Relaxed structures from a DFT study of Te on Si's site at the single Shockley stacking fault (3,1) on (0001) in SiC (P63mc); 4H polytype

They can include metastable forms, forms that only their symmetry keeps from distorting, and reference structures, such as a clean host or a free molecule. Many lattices were held, and may come from another functional. Learned potentials proposed many of the starting structures, and made any amorphous part.

A periodic cell with the fault and a point defect at one site (144 C, 143 Si and 1 Te atoms), relaxed in r2SCAN:
288
Lattice="9.2277 -5.3276 0 0 10.6552 0 -1.538 -0.8879 30.2142" pbc="T T T"
C 4.613 -2.662 1.886
C 7.689 -2.662 1.887
C 0 0.001 1.887
C 3.076 0.002 1.888
C 6.151 0.002 1.887
C 1.538 2.665 1.887
C 4.614 2.666 1.887
C 7.69 2.666 1.887
C 0 5.329 1.887
C 3.076 5.329 1.887
C 6.152 5.33 1.887
C 1.538 7.993 1.887
Si 7.69 -4.438 2.507
Si 3.075 -1.774 2.507
Si 6.151 -1.774 2.507
Si 1.538 0.89 2.507
Si 4.614 0.89 2.508
Si 7.689 0.89 2.506
Si -0.001 3.553 2.507
Si 3.076 3.553 2.507
Si 6.152 3.554 2.506
Si 1.538 6.217 2.507
Si 4.614 6.218 2.506
Si 0 8.881 2.508
C 7.689 -4.437 4.395
C 3.075 -1.774 4.395
C 6.15 -1.773 4.393
C 1.537 0.891 4.394
C 4.613 0.89 4.396
C 7.688 0.892 4.392
C -0.002 3.554 4.395
C 3.076 3.554 4.395
C 6.152 3.554 4.393
C 1.537 6.218 4.393
C 4.613 6.219 4.392
C 0 8.881 4.396
Si 6.15 -3.548 5.021
Si 1.537 -0.885 5.023
Si 4.613 -0.886 5.023
Si 7.686 -0.883 5.019
Si -0.001 1.778 5.022
Si 3.074 1.778 5.022
Si 6.151 1.779 5.021
Si 1.537 4.443 5.02
Si 4.616 4.444 5.019
Si 7.689 4.442 5.022
Si -0.001 7.104 5.021
Si 3.075 7.104 5.021
C 6.15 -3.547 6.915
C 1.537 -0.885 6.919
C 4.612 -0.886 6.917
C 7.683 -0.881 6.91
C -0.002 1.779 6.917
C 3.075 1.778 6.918
C 6.152 1.781 6.915
C 1.538 4.442 6.913
C 4.619 4.447 6.909
C 7.69 4.442 6.916
C -0.001 7.102 6.914
C 3.075 7.103 6.914
Si 7.685 -4.435 7.533
Si 3.075 -1.779 7.531
Si 6.151 -1.772 7.539
Si 1.535 0.892 7.536
Si 4.617 0.892 7.534
Si 7.687 0.892 7.538
Si -0.009 3.561 7.523
Si 3.085 3.561 7.523
Si 6.152 3.556 7.538
Si 1.538 6.217 7.539
Si 4.614 6.22 7.538
Si 0 8.875 7.53
C 7.681 -4.434 9.421
C 3.076 -1.779 9.419
C 6.152 -1.77 9.429
C 1.534 0.9 9.45
C 4.621 0.893 9.423
C 7.687 0.895 9.427
C -0.014 3.568 9.405
C 3.094 3.568 9.403
C 6.153 3.558 9.428
C 1.538 6.218 9.43
C 4.615 6.224 9.427
C 0 8.871 9.416
Si -0.025 -0.014 10.016
Si 3.093 -0.007 10.015
Si 1.541 2.722 9.992
Si 4.619 -2.659 10.062
Si 7.691 -2.657 10.053
Si 6.157 0.003 10.064
Si 4.617 2.672 10.054
Si 7.686 2.667 10.063
Si -0.002 5.339 10.061
Si 3.079 5.339 10.062
Si 6.147 5.332 10.063
Si 1.538 7.993 10.058
C -0.12 -0.087 11.906
C 3.174 -0.062 11.913
C 1.55 2.907 11.851
C 4.629 -2.656 11.959
C 7.701 -2.657 11.951
C 6.163 0.002 11.959
C 4.613 2.674 11.951
C 7.673 2.66 11.96
C 6.138 5.331 11.958
C -0.009 5.364 11.957
C 3.091 5.368 11.959
C 1.539 8 11.955
Si 7.643 -4.423 12.603
Si 3.089 -1.823 12.606
Si 6.157 -1.771 12.597
Si 4.657 0.911 12.606
Si 7.685 0.899 12.6
Si -0.035 3.613 12.594
Si 3.121 3.614 12.596
Si 6.152 3.558 12.596
Si 1.539 6.225 12.596
Si 4.622 6.233 12.6
Si -0.016 8.823 12.605
Te 1.534 0.972 12.661
C 7.695 -4.445 14.481
C 3.081 -1.784 14.487
C 6.158 -1.779 14.48
C 4.62 0.883 14.483
C 7.694 0.882 14.482
C 0.012 3.544 14.479
C 3.077 3.549 14.479
C 6.154 3.548 14.481
C 1.543 6.213 14.478
C 4.622 6.213 14.481
C 0.001 8.87 14.485
C 1.547 0.848 14.723
Si 6.152 -3.554 15.111
Si 4.623 -0.891 15.118
Si 7.689 -0.888 15.117
Si 6.16 1.77 15.115
Si 1.545 4.444 15.117
Si 4.619 4.442 15.117
Si 7.692 4.436 15.118
Si 0.002 7.088 15.113
Si 3.081 7.086 15.116
Si 1.538 -0.958 15.178
Si -0.039 1.784 15.164
Si 3.125 1.789 15.157
C 6.153 -3.554 16.999
C 1.538 -0.916 17.039
C 4.613 -0.893 17
C 7.689 -0.894 17
C -0.008 1.778 17.029
C 3.086 1.779 17.027
C 6.153 1.773 17
C 1.538 4.433 17
C 4.618 4.434 17
C 7.691 4.434 17.001
C 0.001 7.094 17
C 3.077 7.094 17.001
Si 4.612 -2.669 17.631
Si 7.682 -2.662 17.644
Si -0.002 -0.011 17.636
Si 3.078 -0.01 17.639
Si 6.152 -0.005 17.624
Si 1.538 2.665 17.643
Si 4.625 2.667 17.643
Si 7.691 2.658 17.631
Si -0.002 5.318 17.629
Si 3.078 5.319 17.626
Si 6.152 5.322 17.628
Si 1.539 7.969 17.65
C 4.611 -2.671 19.524
C 7.684 -2.669 19.532
C -0.002 -0.008 19.528
C 3.075 -0.007 19.529
C 6.15 -0.006 19.521
C 1.537 2.657 19.53
C 4.617 2.658 19.531
C 7.69 2.656 19.524
C -0.002 5.319 19.523
C 3.075 5.319 19.522
C 6.151 5.322 19.523
C 1.536 7.976 19.536
Si 6.148 -3.559 20.154
Si 1.536 -0.897 20.153
Si 4.613 -0.895 20.151
Si 7.687 -0.893 20.152
Si -0.003 1.769 20.154
Si 3.076 1.769 20.154
Si 6.153 1.769 20.153
Si 1.537 4.434 20.153
Si 4.614 4.434 20.153
Si 7.688 4.432 20.152
Si -0.003 7.093 20.155
Si 3.076 7.093 20.155
C 6.15 -3.558 22.046
C 1.536 -0.895 22.045
C 4.613 -0.895 22.044
C 7.688 -0.894 22.045
C -0.002 1.769 22.046
C 3.075 1.769 22.046
C 6.151 1.769 22.046
C 1.536 4.434 22.045
C 4.612 4.434 22.045
C 7.688 4.433 22.044
C -0.003 7.096 22.047
C 3.076 7.096 22.046
Si 4.613 -2.67 22.667
Si 7.688 -2.67 22.666
Si -0.002 -0.007 22.666
Si 3.075 -0.007 22.666
Si 6.151 -0.006 22.666
Si 1.537 2.658 22.666
Si 4.613 2.658 22.666
Si 7.688 2.658 22.667
Si -0.002 5.321 22.667
Si 3.075 5.321 22.667
Si 6.15 5.321 22.666
Si 1.537 7.985 22.666
C 4.612 -2.668 24.553
C 7.688 -2.668 24.552
C -0.001 -0.005 24.553
C 3.075 -0.005 24.552
C 6.15 -0.005 24.553
C 1.536 2.659 24.553
C 4.612 2.659 24.553
C 7.688 2.66 24.553
C -0.002 5.323 24.553
C 3.074 5.323 24.553
C 6.15 5.323 24.553
C 1.537 7.987 24.552
Si 7.688 -4.444 25.18
Si 3.074 -1.78 25.18
Si 6.151 -1.78 25.181
Si 1.537 0.884 25.18
Si 4.612 0.884 25.18
Si 7.688 0.884 25.18
Si -0.001 3.547 25.18
Si 3.075 3.547 25.181
Si 6.15 3.548 25.181
Si 1.537 6.211 25.181
Si 4.613 6.212 25.18
Si -0.001 8.875 25.18
C 7.689 -4.442 27.073
C 3.075 -1.778 27.073
C 6.151 -1.778 27.074
C 1.537 0.886 27.073
C 4.613 0.886 27.074
C 7.689 0.886 27.073
C -0.001 3.549 27.074
C 3.075 3.55 27.074
C 6.151 3.55 27.074
C 1.537 6.213 27.074
C 4.613 6.213 27.074
C -0.001 8.877 27.073
Si 4.613 -2.666 27.693
Si 7.689 -2.666 27.694
Si -0.001 -0.002 27.693
Si 3.075 -0.002 27.694
Si 6.151 -0.002 27.694
Si 1.537 2.662 27.694
Si 4.613 2.662 27.694
Si 7.689 2.662 27.693
Si -0.001 5.325 27.693
Si 3.075 5.326 27.694
Si 6.151 5.326 27.694
Si 1.537 7.989 27.694
C 4.614 -2.663 29.581
C 7.69 -2.664 29.581
C 0 0 29.581
C 3.076 0 29.581
C 6.152 0 29.581
C 1.538 2.664 29.581
C 4.614 2.664 29.581
C 7.69 2.664 29.58
C 0 5.328 29.581
C 3.076 5.328 29.581
C 6.152 5.328 29.581
C 1.538 7.992 29.581
Si 3.076 -3.551 30.208
Si 6.151 -3.551 30.208
Si -1.538 -0.888 30.208
Si 1.538 -0.888 30.208
Si 4.614 -0.888 30.208
Si 0 1.776 30.208
Si 3.076 1.776 30.208
Si 6.152 1.776 30.208
Si -1.538 4.44 30.208
Si 1.538 4.44 30.208
Si 4.614 4.44 30.208
Si 0 7.104 30.208

A periodic cell with the fault and a point defect at one site (144 C, 143 Si and 1 Te atoms), relaxed in r2SCAN:
288
Lattice="9.2277 -5.3276 0 0 10.6552 0 -1.538 -0.8879 30.2142" pbc="T T T"
C 4.617 -2.662 1.887
C 7.694 -2.663 1.888
C 0.004 0.002 1.888
C 3.08 0.001 1.888
C 6.156 0.002 1.888
C 1.542 2.665 1.888
C 4.618 2.666 1.888
C 7.694 2.666 1.887
C 0.004 5.329 1.887
C 3.08 5.329 1.888
C 6.156 5.329 1.887
C 1.541 7.993 1.888
Si 7.694 -4.438 2.509
Si 3.08 -1.774 2.509
Si 6.155 -1.775 2.507
Si 1.542 0.89 2.509
Si 4.618 0.89 2.508
Si 7.695 0.89 2.507
Si 0.004 3.553 2.509
Si 3.08 3.554 2.508
Si 6.157 3.554 2.508
Si 1.541 6.217 2.507
Si 4.619 6.218 2.507
Si 0.004 8.881 2.509
C 7.695 -4.437 4.396
C 3.08 -1.775 4.395
C 6.156 -1.774 4.392
C 1.544 0.89 4.394
C 4.62 0.891 4.394
C 7.696 0.892 4.392
C 0.004 3.554 4.395
C 3.082 3.555 4.394
C 6.159 3.555 4.393
C 1.542 6.218 4.392
C 4.622 6.218 4.392
C 0.005 8.882 4.396
Si 6.158 -3.549 5.025
Si 1.543 -0.885 5.023
Si 4.62 -0.886 5.02
Si 7.691 -0.883 5.018
Si 0.006 1.778 5.023
Si 3.082 1.778 5.022
Si 6.16 1.78 5.02
Si 1.543 4.443 5.02
Si 4.622 4.443 5.02
Si 7.696 4.443 5.025
Si 0.007 7.106 5.025
Si 3.082 7.101 5.018
C 6.161 -3.547 6.919
C 1.545 -0.884 6.917
C 4.619 -0.886 6.911
C 7.687 -0.877 6.906
C 0.007 1.78 6.917
C 3.085 1.78 6.914
C 6.163 1.783 6.91
C 1.543 4.443 6.911
C 4.626 4.445 6.91
C 7.699 4.444 6.919
C 0.009 7.108 6.919
C 3.084 7.095 6.906
Si 7.699 -4.436 7.543
Si 3.083 -1.788 7.519
Si 6.157 -1.77 7.539
Si 1.548 0.893 7.538
Si 4.629 0.894 7.526
Si 7.697 0.895 7.539
Si -0.006 3.563 7.519
Si 3.089 3.561 7.526
Si 6.161 3.557 7.539
Si 1.546 6.216 7.539
Si 4.624 6.217 7.539
Si 0.008 8.884 7.543
C 7.704 -4.435 9.435
C 3.084 -1.8 9.392
C 6.158 -1.769 9.43
C 1.561 0.901 9.441
C 4.637 0.896 9.407
C 7.699 0.901 9.427
C -0.017 3.571 9.392
C 3.094 3.568 9.407
C 6.162 3.558 9.426
C 1.547 6.217 9.43
C 4.629 6.217 9.427
C 0.011 8.889 9.435
Si 3.121 -0.032 9.99
Si 1.533 2.719 9.99
Si 4.622 2.668 10.049
Si 4.626 -2.666 10.058
Si 7.696 -2.656 10.056
Si 0.019 0.011 10.06
Si 6.168 0.007 10.064
Si 7.698 2.674 10.064
Si 0.004 5.339 10.058
Si 3.09 5.337 10.064
Si 6.165 5.329 10.064
Si 1.548 7.992 10.056
C 3.273 -0.175 11.829
C 1.485 2.923 11.828
C 4.617 2.666 11.941
C 4.65 -2.693 11.959
C 7.695 -2.654 11.956
C 0.008 0.004 11.966
C 6.187 0.009 11.959
C 7.698 2.685 11.962
C 6.174 5.324 11.962
C -0.007 5.374 11.959
C 3.101 5.354 11.96
C 1.549 7.991 11.956
Si 7.695 -4.422 12.602
Si 3.111 -1.85 12.582
Si 6.159 -1.77 12.588
Si 4.65 0.891 12.591
Si 7.696 0.914 12.592
Si -0.046 3.62 12.582
Si 3.096 3.581 12.591
Si 6.156 3.554 12.587
Si 1.546 6.219 12.588
Si 4.64 6.208 12.592
Si 0.018 8.875 12.602
Te 1.813 1.047 12.722
C 7.668 -4.442 14.488
C 3.063 -1.78 14.48
C 6.144 -1.781 14.478
C 4.607 0.869 14.485
C 7.681 0.885 14.482
C -0.01 3.543 14.48
C 6.138 3.544 14.48
C 3.056 3.555 14.485
C 1.529 6.212 14.478
C 4.607 6.21 14.482
C -0.014 8.862 14.488
C 1.442 0.832 14.773
Si 6.134 -3.554 15.111
Si 4.609 -0.896 15.114
Si 7.674 -0.889 15.112
Si 3.076 1.776 15.122
Si 6.141 1.766 15.114
Si 1.528 4.44 15.114
Si 4.6 4.436 15.114
Si 7.678 4.433 15.112
Si -0.011 7.089 15.111
Si 3.067 7.091 15.112
Si 1.506 -0.953 15.184
Si -0.072 1.781 15.184
C 6.139 -3.554 17.003
C 1.533 -0.922 17.05
C 4.602 -0.895 17.002
C 7.675 -0.891 17.001
C -0.032 1.789 17.05
C 3.073 1.774 17.02
C 6.141 1.774 17.002
C 1.526 4.434 17.002
C 4.607 4.432 17.002
C 7.682 4.436 17
C -0.009 7.094 17.003
C 3.066 7.093 17.001
Si 4.6 -2.67 17.634
Si -0.01 -0.006 17.642
Si 3.069 -0.008 17.643
Si 6.139 -0.002 17.63
Si 1.527 2.662 17.643
Si 4.606 2.66 17.64
Si 7.681 2.658 17.632
Si -0.013 5.319 17.634
Si 3.067 5.318 17.629
Si 6.142 5.323 17.632
Si 7.665 -2.657 17.656
Si 1.531 7.967 17.656
C 4.601 -2.67 19.527
C 7.671 -2.664 19.541
C -0.011 -0.006 19.532
C 3.067 -0.005 19.533
C 6.141 -0.004 19.524
C 1.529 2.659 19.533
C 4.608 2.66 19.531
C 7.682 2.658 19.525
C -0.012 5.32 19.526
C 3.067 5.32 19.524
C 6.143 5.324 19.525
C 1.528 7.976 19.54
Si 6.138 -3.557 20.159
Si 1.529 -0.896 20.157
Si 4.605 -0.893 20.156
Si 7.677 -0.89 20.159
Si -0.012 1.772 20.157
Si 3.068 1.772 20.157
Si 6.143 1.772 20.155
Si 1.528 4.435 20.156
Si 4.606 4.435 20.154
Si 7.68 4.434 20.155
Si -0.011 7.094 20.159
Si 3.067 7.094 20.159
C 6.142 -3.557 22.049
C 1.53 -0.893 22.048
C 4.607 -0.893 22.047
C 7.681 -0.891 22.049
C -0.008 1.772 22.048
C 3.068 1.772 22.049
C 6.144 1.771 22.047
C 1.53 4.436 22.047
C 4.606 4.436 22.046
C 7.681 4.435 22.047
C -0.01 7.098 22.049
C 3.069 7.098 22.049
Si 4.606 -2.668 22.671
Si 7.682 -2.668 22.669
Si -0.008 -0.004 22.669
Si 3.069 -0.004 22.669
Si 6.144 -0.004 22.67
Si 1.53 2.66 22.669
Si 4.607 2.66 22.669
Si 7.682 2.659 22.67
Si -0.008 5.324 22.671
Si 3.069 5.323 22.67
Si 6.144 5.323 22.67
Si 1.53 7.987 22.669
C 4.609 -2.666 24.556
C 7.685 -2.666 24.555
C -0.005 -0.003 24.554
C 3.071 -0.003 24.555
C 6.147 -0.003 24.555
C 1.533 2.661 24.555
C 4.609 2.661 24.554
C 7.685 2.661 24.555
C -0.005 5.324 24.556
C 3.071 5.324 24.555
C 6.147 5.324 24.555
C 1.533 7.988 24.555
Si 7.686 -4.442 25.183
Si 3.071 -1.778 25.183
Si 6.147 -1.778 25.183
Si 1.534 0.885 25.183
Si 4.609 0.886 25.183
Si 7.685 0.885 25.184
Si -0.004 3.549 25.183
Si 3.072 3.549 25.183
Si 6.147 3.549 25.184
Si 1.534 6.213 25.183
Si 4.61 6.213 25.184
Si -0.004 8.877 25.183
C 7.688 -4.441 27.075
C 3.074 -1.777 27.075
C 6.15 -1.777 27.075
C 1.536 0.887 27.075
C 4.612 0.887 27.075
C 7.688 0.887 27.075
C -0.001 3.55 27.075
C 3.074 3.55 27.075
C 6.15 3.551 27.075
C 1.537 6.214 27.075
C 4.612 6.214 27.075
C -0.001 8.878 27.075
Si 4.613 -2.665 27.696
Si 7.689 -2.665 27.696
Si -0.001 -0.001 27.696
Si 3.075 -0.001 27.696
Si 6.151 -0.001 27.696
Si 1.537 2.663 27.696
Si 4.613 2.663 27.696
Si 7.689 2.663 27.696
Si -0.001 5.327 27.696
Si 3.075 5.327 27.696
Si 6.151 5.327 27.696
Si 1.537 7.991 27.696
C 4.616 -2.663 29.582
C 7.691 -2.664 29.582
C 0.002 0 29.582
C 3.078 0 29.582
C 6.153 0 29.582
C 1.54 2.664 29.582
C 4.616 2.664 29.582
C 7.692 2.665 29.582
C 0.002 5.328 29.582
C 3.078 5.328 29.582
C 6.154 5.328 29.582
C 1.539 7.992 29.582
Si 3.078 -3.551 30.21
Si 6.154 -3.551 30.21
Si -1.536 -0.887 30.211
Si 1.54 -0.887 30.21
Si 4.616 -0.887 30.21
Si 0.002 1.776 30.21
Si 3.078 1.776 30.21
Si 6.154 1.777 30.21
Si -1.536 4.44 30.21
Si 1.54 4.44 30.21
Si 4.616 4.44 30.21
Si 0.002 7.104 30.21

A periodic cell with the fault and a point defect at one site (144 C, 143 Si and 1 Te atoms), relaxed in r2SCAN:
288
Lattice="9.2277 -5.3276 0 0 10.6552 0 -1.538 -0.8879 30.2142" pbc="T T T"
C 4.611 -2.668 1.886
C 7.687 -2.667 1.886
C -0.003 -0.003 1.887
C 3.073 -0.003 1.887
C 6.148 -0.003 1.885
C 1.535 2.66 1.887
C 4.611 2.661 1.886
C 7.687 2.66 1.886
C -0.003 5.323 1.885
C 3.073 5.323 1.885
C 6.149 5.325 1.885
C 1.535 7.987 1.886
Si 7.687 -4.443 2.507
Si 3.073 -1.78 2.507
Si 6.149 -1.779 2.506
Si 1.535 0.884 2.508
Si 4.611 0.885 2.507
Si 7.687 0.883 2.506
Si -0.003 3.548 2.508
Si 3.073 3.548 2.508
Si 6.148 3.549 2.506
Si 1.535 6.211 2.507
Si 4.61 6.211 2.506
Si -0.003 8.875 2.507
C 7.685 -4.445 4.393
C 3.072 -1.784 4.393
C 6.148 -1.781 4.391
C 1.534 0.881 4.393
C 4.611 0.883 4.394
C 7.687 0.879 4.39
C -0.004 3.545 4.394
C 3.072 3.545 4.394
C 6.148 3.546 4.391
C 1.534 6.206 4.392
C 4.609 6.207 4.391
C -0.004 8.872 4.393
Si 6.143 -3.557 5.017
Si 1.534 -0.896 5.02
Si 4.611 -0.895 5.019
Si 7.686 -0.896 5.023
Si -0.004 1.769 5.022
Si 3.071 1.769 5.022
Si 6.153 1.771 5.017
Si 1.534 4.431 5.024
Si 4.61 4.431 5.023
Si 7.685 4.433 5.019
Si -0.003 7.093 5.019
Si 3.071 7.093 5.019
C 6.137 -3.557 6.905
C 1.534 -0.9 6.913
C 4.611 -0.895 6.91
C 7.686 -0.9 6.918
C -0.004 1.766 6.915
C 3.072 1.766 6.916
C 6.158 1.771 6.905
C 1.534 4.428 6.918
C 4.61 4.428 6.918
C 7.685 4.432 6.91
C -0.002 7.088 6.909
C 3.071 7.088 6.909
Si 7.673 -4.441 7.518
Si 3.074 -1.794 7.526
Si 6.145 -1.785 7.538
Si 1.534 0.875 7.536
Si 4.624 0.886 7.518
Si 7.689 0.877 7.538
Si -0.003 3.54 7.542
Si 3.072 3.541 7.542
Si 6.151 3.543 7.538
Si 1.534 6.203 7.537
Si 4.607 6.204 7.538
Si -0.005 8.862 7.525
C 7.663 -4.437 9.391
C 3.078 -1.802 9.406
C 6.145 -1.786 9.429
C 1.535 0.859 9.439
C 4.636 0.891 9.391
C 7.694 0.872 9.425
C 0 3.536 9.433
C 3.071 3.536 9.434
C 6.153 3.542 9.429
C 1.535 6.202 9.425
C 4.605 6.2 9.426
C -0.008 8.854 9.405
Si -0.052 -0.024 9.989
Si 3.123 -0.025 9.989
Si 1.535 7.98 10.048
Si 4.613 -2.683 10.063
Si 7.683 -2.674 10.055
Si 6.157 -0.01 10.058
Si 1.535 2.64 10.059
Si 7.686 2.645 10.063
Si 4.616 2.653 10.055
Si 0.002 5.314 10.063
Si 3.069 5.314 10.063
Si 6.141 5.317 10.058
C -0.252 -0.084 11.827
C 3.324 -0.084 11.827
C 1.536 7.987 11.94
C 4.622 -2.7 11.959
C 7.682 -2.674 11.954
C 6.193 -0.018 11.958
C 7.678 2.627 11.959
C 1.536 2.655 11.964
C 4.618 2.654 11.955
C 0.013 5.31 11.961
C 3.06 5.31 11.962
C 6.107 5.31 11.959
Si 7.607 -4.434 12.581
Si 3.088 -1.809 12.591
Si 6.149 -1.785 12.587
Si 4.694 0.894 12.581
Si 7.707 0.868 12.591
Si -0.014 3.537 12.601
Si 3.086 3.538 12.6
Si 6.152 3.542 12.587
Si 1.536 6.21 12.586
Si 4.593 6.196 12.592
Si -0.016 8.847 12.591
Te 1.537 0.566 12.723
C 7.692 -4.427 14.479
C 3.088 -1.762 14.485
C 6.152 -1.767 14.477
C 4.61 0.9 14.479
C 7.691 0.897 14.481
C -0.009 3.571 14.488
C 3.083 3.571 14.487
C 6.15 3.561 14.478
C 1.537 6.23 14.479
C 4.612 6.224 14.481
C -0.014 8.894 14.485
C 1.538 0.999 14.773
Si 6.144 -3.539 15.111
Si 1.538 -0.888 15.12
Si 4.618 -0.88 15.114
Si 7.682 -0.872 15.111
Si 6.158 1.789 15.111
Si 7.685 4.448 15.114
Si 1.537 4.452 15.112
Si 4.621 4.456 15.11
Si -0.004 7.116 15.113
Si 3.079 7.116 15.113
Si -0.041 1.835 15.183
Si 3.116 1.835 15.183
C 6.147 -3.539 17
C 1.538 -0.886 17.019
C 4.614 -0.875 17.002
C 7.686 -0.877 17.002
C -0.027 1.795 17.049
C 3.103 1.796 17.049
C 6.156 1.789 17
C 1.538 4.447 17
C 4.618 4.451 17.002
C 7.689 4.452 17.002
C 0.003 7.112 17.001
C 3.073 7.112 17.001
Si 4.609 -2.653 17.629
Si -0.003 0.009 17.642
Si 3.079 0.009 17.642
Si 6.15 0.014 17.633
Si 1.538 2.674 17.641
Si 7.694 2.674 17.629
Si -0.001 5.337 17.631
Si 3.076 5.337 17.631
Si 6.153 5.342 17.633
Si 1.538 7.999 17.64
Si 7.672 -2.647 17.655
Si 4.631 2.681 17.655
C 4.612 -2.654 19.523
C 7.681 -2.649 19.54
C -0.001 0.008 19.532
C 3.076 0.008 19.532
C 6.151 0.012 19.526
C 1.538 2.674 19.531
C 4.623 2.679 19.54
C 7.692 2.673 19.523
C -0.001 5.335 19.524
C 3.077 5.335 19.524
C 6.153 5.339 19.526
C 1.538 7.997 19.53
Si 6.147 -3.542 20.158
Si 1.538 -0.881 20.156
Si 4.614 -0.879 20.155
Si 7.687 -0.876 20.158
Si -0.003 1.786 20.156
Si 3.078 1.786 20.156
Si 6.156 1.786 20.158
Si 1.538 4.449 20.154
Si 7.689 4.448 20.155
Si 4.616 4.452 20.158
Si 0 7.111 20.154
Si 3.075 7.111 20.154
C 6.149 -3.545 22.048
C 1.536 -0.882 22.047
C 4.613 -0.881 22.046
C 7.688 -0.879 22.049
C -0.002 1.783 22.047
C 3.075 1.783 22.047
C 6.152 1.782 22.048
C 1.537 4.448 22.046
C 4.612 4.449 22.048
C 7.687 4.446 22.046
C -0.002 7.11 22.046
C 3.075 7.11 22.046
Si 4.612 -2.657 22.669
Si 7.688 -2.657 22.668
Si -0.002 0.006 22.668
Si 3.075 0.006 22.668
Si 6.151 0.007 22.67
Si 1.537 2.671 22.668
Si 4.613 2.671 22.668
Si 7.689 2.67 22.669
Si -0.001 5.335 22.669
Si 3.074 5.335 22.669
Si 6.15 5.334 22.67
Si 1.536 7.998 22.668
C 4.611 -2.659 24.554
C 7.688 -2.659 24.553
C -0.002 0.005 24.553
C 3.074 0.005 24.553
C 6.149 0.005 24.555
C 1.536 2.669 24.553
C 4.612 2.669 24.553
C 7.688 2.669 24.554
C -0.002 5.333 24.554
C 3.074 5.332 24.554
C 6.15 5.332 24.555
C 1.536 7.996 24.553
Si 7.688 -4.435 25.182
Si 3.074 -1.772 25.182
Si 6.15 -1.772 25.182
Si 1.536 0.892 25.181
Si 4.612 0.892 25.182
Si 7.688 0.892 25.182
Si -0.002 3.556 25.182
Si 3.074 3.556 25.182
Si 6.15 3.556 25.182
Si 1.536 6.22 25.183
Si 4.612 6.22 25.182
Si -0.002 8.884 25.182
C 7.688 -4.437 27.074
C 3.074 -1.774 27.074
C 6.15 -1.774 27.074
C 1.536 0.89 27.073
C 4.611 0.89 27.074
C 7.688 0.89 27.074
C -0.002 3.554 27.073
C 3.074 3.554 27.074
C 6.15 3.554 27.074
C 1.536 6.218 27.074
C 4.612 6.218 27.074
C -0.002 8.882 27.074
Si 4.612 -2.662 27.695
Si 7.688 -2.662 27.695
Si -0.002 0.002 27.695
Si 3.073 0.002 27.695
Si 6.149 0.002 27.695
Si 1.536 2.666 27.695
Si 4.612 2.666 27.695
Si 7.687 2.666 27.695
Si -0.002 5.33 27.695
Si 3.074 5.33 27.694
Si 6.15 5.33 27.695
Si 1.536 7.994 27.695
C 4.612 -2.664 29.581
C 7.688 -2.664 29.58
C -0.002 0 29.581
C 3.074 0 29.58
C 6.15 0 29.58
C 1.536 2.664 29.58
C 4.612 2.664 29.581
C 7.688 2.664 29.581
C -0.002 5.327 29.58
C 3.074 5.328 29.58
C 6.15 5.328 29.581
C 1.536 7.991 29.581
Si 6.15 -3.552 30.208
Si 1.536 -0.889 30.209
Si 4.612 -0.888 30.208
Si 7.688 -0.889 30.208
Si -0.002 1.775 30.209
Si 3.074 1.775 30.209
Si 6.15 1.775 30.209
Si 1.536 4.439 30.208
Si 4.612 4.439 30.208
Si 7.688 4.439 30.209
Si -0.002 7.103 30.209
Si 3.074 7.103 30.209
